Relaxed structures: I4/mmm In(101) on Pnma BeAl2O4(100)

10 cells of In(101) on 4 of BeAl2O4(100), with [15-1] along [001]; the film is strained by +3.3% and −2.1% in the plane and −0.7% along its normal. The learned potential PET-MAD placed the film on the substrate, for up to three pairs of terminations. DFT then relaxed up to 6 Å on each side of the interface, with the rest of the substrate held and the rest of the film rigid, and the same atoms of each slab alone.

The interface (Al64Be32In50O128), relaxed in r2SCAN+rVV10:
274
Lattice="-8.8292 0 0 -4.4146 -10.9206 0 0 0 44.8" pbc="T T F"
O -9.936 -10.836 7.147
O -5.521 -10.836 7.147
O -9.937 -8.275 7.147
O -5.522 -8.275 7.147
O -9.936 -5.375 7.147
O -5.521 -5.375 7.147
O -9.937 -2.815 7.147
O -5.523 -2.815 7.147
Al -10.753 -6.825 7.162
Al -6.339 -6.825 7.162
Al -6.339 -1.365 7.162
Al -1.924 -1.365 7.162
Be -10.69 -9.556 7.718
Be -6.275 -9.556 7.718
Be -6.275 -4.095 7.718
Be -1.861 -4.095 7.718
O -12.19 -9.557 7.984
O -7.775 -9.557 7.984
O -7.775 -4.096 7.984
O -3.361 -4.096 7.984
O -7.763 -6.826 8.084
O -3.348 -6.826 8.084
O -7.763 -1.366 8.084
O -3.348 -1.366 8.084
Al -13.2 -10.854 8.694
Al -8.785 -10.854 8.694
Al -8.785 -8.258 8.694
Al -4.37 -8.258 8.694
Al -8.785 -5.394 8.694
Al -4.371 -5.394 8.694
Al -8.785 -2.798 8.694
Al -4.37 -2.798 8.694
O -9.928 -9.556 9.352
O -5.514 -9.556 9.352
O -9.928 -4.096 9.352
O -5.514 -4.096 9.352
O -9.787 -6.826 9.503
O -5.372 -6.826 9.503
O -5.372 -1.366 9.503
O -0.958 -1.366 9.503
Be -11.326 -6.827 9.726
Be -6.912 -6.827 9.726
Be -6.912 -1.366 9.726
Be -2.497 -1.366 9.726
O -7.696 -8.091 10.282
O -3.281 -8.091 10.282
O -7.696 -5.562 10.282
O -3.281 -5.562 10.282
O -7.696 -2.63 10.282
O -3.281 -2.63 10.282
O -7.696 -0.101 10.282
O -3.282 -0.101 10.282
Al -11.047 -9.557 10.831
Al -6.632 -9.557 10.831
Al -6.632 -4.096 10.831
Al -2.217 -4.096 10.831
Al -8.855 -6.826 11.275
Al -4.44 -6.826 11.275
Al -8.855 -1.366 11.275
Al -4.44 -1.366 11.275
O -9.904 -10.837 11.869
O -5.489 -10.837 11.869
O -9.904 -8.274 11.869
O -5.489 -8.274 11.869
O -9.904 -5.377 11.869
O -5.489 -5.377 11.869
O -9.904 -2.813 11.869
O -5.489 -2.813 11.869
Be -9.121 -9.556 12.53
Be -4.706 -9.556 12.53
Be -9.121 -4.095 12.53
Be -4.706 -4.095 12.53
O -11.977 -9.556 12.554
O -7.562 -9.556 12.554
O -7.562 -4.095 12.554
O -3.148 -4.095 12.554
O -7.763 -6.825 12.772
O -3.348 -6.825 12.772
O -7.763 -1.365 12.772
O -3.348 -1.365 12.772
Al -11.037 -8.191 13.401
Al -6.622 -8.191 13.401
Al -6.622 -5.46 13.401
Al -2.207 -5.46 13.401
Al -6.622 -2.73 13.401
Al -2.207 -2.73 13.401
Al -6.622 0 13.401
Al -2.207 0 13.401
O -9.896 -9.556 14.031
O -5.481 -9.556 14.031
O -9.896 -4.095 14.031
O -5.481 -4.095 14.031
O -10.096 -6.825 14.249
O -5.681 -6.825 14.249
O -5.682 -1.365 14.249
O -1.267 -1.365 14.249
Be -8.538 -6.825 14.272
Be -4.123 -6.825 14.272
Be -8.538 -1.365 14.272
Be -4.123 -1.365 14.272
O -7.754 -8.107 14.933
O -3.34 -8.107 14.933
O -7.754 -5.544 14.933
O -3.34 -5.544 14.933
O -7.755 -2.647 14.933
O -3.34 -2.647 14.933
O -7.754 -0.083 14.933
O -3.34 -0.083 14.933
Al -8.807 -9.556 15.534
Al -4.392 -9.556 15.534
Al -8.807 -4.095 15.534
Al -4.392 -4.095 15.534
Al -11.014 -6.825 15.957
Al -6.6 -6.825 15.957
Al -6.6 -1.365 15.957
Al -2.185 -1.365 15.957
O -9.962 -10.837 16.558
O -5.547 -10.837 16.558
O -9.962 -8.274 16.558
O -5.547 -8.274 16.558
O -9.962 -5.377 16.558
O -5.547 -5.377 16.558
O -9.962 -2.813 16.558
O -5.547 -2.813 16.558
O -12.303 -9.556 17.243
Be -10.745 -9.556 17.219
O -7.889 -9.556 17.243
Be -6.331 -9.556 17.219
O -7.889 -4.095 17.243
Be -6.331 -4.095 17.219
O -3.474 -4.095 17.243
Be -1.916 -4.095 17.219
O -7.688 -6.825 17.461
O -3.274 -6.825 17.461
O -7.688 -1.365 17.461
O -3.274 -1.365 17.461
Al -8.829 -8.191 18.09
Al -4.415 -8.191 18.09
Al -8.829 -5.46 18.09
Al -4.415 -5.46 18.09
Al -8.829 -2.73 18.09
Al -4.415 -2.73 18.09
Al -4.415 0 18.09
Al 0 0 18.09
O -9.97 -9.556 18.719
O -5.555 -9.556 18.719
O -9.97 -4.095 18.719
O -5.555 -4.095 18.719
O -9.77 -6.825 18.937
O -5.355 -6.825 18.937
O -5.355 -1.365 18.937
O -0.94 -1.365 18.937
Be -11.328 -6.825 18.961
Be -6.913 -6.825 18.961
Be -6.913 -1.365 18.961
Be -2.499 -1.365 18.961
O -7.697 -8.107 19.622
O -3.282 -8.107 19.622
O -7.697 -5.544 19.622
O -3.282 -5.544 19.622
O -7.697 -2.647 19.622
O -3.282 -2.647 19.622
O -7.697 -0.083 19.622
O -3.282 -0.083 19.622
Al -11.063 -9.562 20.221
Al -6.643 -9.566 20.23
Al -6.65 -4.088 20.217
Al -2.23 -4.085 20.229
Al -8.848 -6.829 20.64
Al -4.431 -6.826 20.64
Al -8.86 -1.363 20.658
Al -4.421 -1.363 20.662
O -9.896 -10.831 21.245
O -5.489 -10.823 21.238
O -9.899 -8.275 21.239
O -5.481 -8.272 21.249
O -9.896 -5.381 21.247
O -5.483 -5.377 21.233
O -9.904 -2.827 21.236
O -5.481 -2.818 21.239
O -11.98 -9.554 21.935
Be -9.116 -9.556 21.87
O -7.561 -9.552 21.947
Be -4.71 -9.562 21.868
Be -9.126 -4.09 21.86
O -7.568 -4.097 21.928
Be -4.701 -4.094 21.863
O -3.146 -4.099 21.943
O -7.754 -6.838 22.149
O -3.339 -6.818 22.15
O -7.734 -1.362 22.142
O -3.351 -1.363 22.172
Al -11.028 -8.166 22.774
Al -6.612 -8.178 22.782
Al -11.027 -5.476 22.779
Al -6.612 -5.486 22.755
Al -6.606 -2.703 22.774
Al -2.205 -2.693 22.835
Al -6.607 -0.023 22.783
Al -2.204 -0.037 22.838
O -9.94 -9.541 23.404
O -5.517 -9.545 23.423
O -9.934 -4.105 23.421
O -5.527 -4.109 23.391
O -1.218 -1.366 23.538
O -10.068 -6.82 23.603
Be -8.527 -6.821 23.64
O -5.651 -6.83 23.597
Be -4.107 -6.835 23.643
Be -8.546 -1.362 23.646
O -5.649 -1.364 23.624
Be -4.084 -1.364 23.743
O -7.802 -8.109 24.336
O -3.366 -8.126 24.278
O -7.776 -5.524 24.261
O -3.384 -5.538 24.322
O -7.786 -2.67 24.282
O -3.396 -2.707 24.303
O -7.791 -0.056 24.296
O -3.396 -0.023 24.305
Al -8.747 -9.548 24.726
Al -4.3 -9.546 24.722
Al -8.703 -4.099 24.701
Al -4.333 -4.105 24.706
In -6.541 -6.806 25.819
In -6.579 -1.37 25.846
In -10.962 -6.776 25.865
In -7.567 -10.868 27.137
In -10.362 -9.531 27.127
In -5.905 -4.109 27.074
In -2.994 -2.944 27.135
In -5.046 -9.066 27.293
In -9.197 -4.526 27.298
In -9.19 -1.302 27.377
In -4.298 -6.933 29.502
In -7.338 -5.922 29.48
In -5.187 -0.464 29.563
In -12.492 -10.224 29.69
In -7.085 -9.035 29.671
In -10.061 -7.926 29.707
In -4.737 -3.635 29.724
In -7.764 -2.723 29.713
In -10.664 -4.816 29.778
In -2.139 -1.425 29.943
In -5.9 -10.61 32.344
In -8.991 -9.518 32.344
In -12.081 -8.426 32.344
In -6.342 -7.334 32.344
In -9.432 -6.242 32.344
In -3.693 -5.15 32.344
In -6.783 -4.058 32.344
In -9.873 -2.966 32.344
In -4.134 -1.874 32.344
In -7.225 -0.782 32.344
In -10.912 -9.917 34.953
In -5.173 -8.825 34.953
In -8.264 -7.732 34.953
In -11.354 -6.641 34.953
In -5.615 -5.548 34.953
In -8.705 -4.456 34.953
In -2.966 -3.364 34.953
In -6.056 -2.272 34.953
In -9.147 -1.18 34.953
In -3.408 -0.088 34.953
In -12.821 -10.313 37.648
In -7.082 -9.221 37.648
In -10.172 -8.129 37.648
In -4.433 -7.037 37.648
In -7.523 -5.945 37.648
In -10.614 -4.853 37.648
In -4.875 -3.761 37.648
In -7.965 -2.669 37.648
In -2.226 -1.577 37.648
In -5.316 -0.485 37.648

The strained slab of I4/mmm In(101) alone (In50), relaxed in r2SCAN+rVV10:
50
Lattice="-8.8292 0 0 -4.4146 -10.9206 0 0 0 24" pbc="T T F"
In -10.894 -9.877 6.668
In -5.157 -8.786 6.667
In -8.249 -7.693 6.668
In -11.344 -6.603 6.666
In -5.605 -5.506 6.668
In -8.695 -4.416 6.669
In -2.954 -3.322 6.669
In -6.043 -2.23 6.668
In -9.131 -1.139 6.669
In -3.388 -0.048 6.669
In -12.688 -10.29 9.363
In -6.951 -9.198 9.364
In -10.043 -8.106 9.363
In -4.305 -7.014 9.363
In -7.394 -5.922 9.363
In -10.484 -4.831 9.364
In -4.743 -3.738 9.364
In -7.832 -2.647 9.364
In -2.091 -1.554 9.365
In -5.183 -0.462 9.364
In -5.873 -10.667 11.989
In -8.963 -9.575 11.989
In -12.053 -8.483 11.989
In -6.314 -7.391 11.989
In -9.405 -6.299 11.989
In -3.666 -5.207 11.989
In -6.756 -4.115 11.989
In -9.846 -3.022 11.989
In -4.107 -1.93 11.989
In -7.197 -0.838 11.989
In -10.885 -9.973 14.598
In -5.146 -8.881 14.598
In -8.237 -7.789 14.598
In -11.327 -6.697 14.598
In -5.588 -5.605 14.598
In -8.678 -4.513 14.598
In -2.939 -3.421 14.598
In -6.029 -2.329 14.598
In -9.12 -1.237 14.598
In -3.381 -0.145 14.598
In -12.794 -10.37 17.294
In -7.055 -9.278 17.294
In -10.145 -8.186 17.294
In -4.406 -7.094 17.294
In -7.496 -6.001 17.294
In -10.586 -4.909 17.294
In -4.847 -3.817 17.294
In -7.938 -2.725 17.294
In -2.199 -1.633 17.294
In -5.289 -0.541 17.294
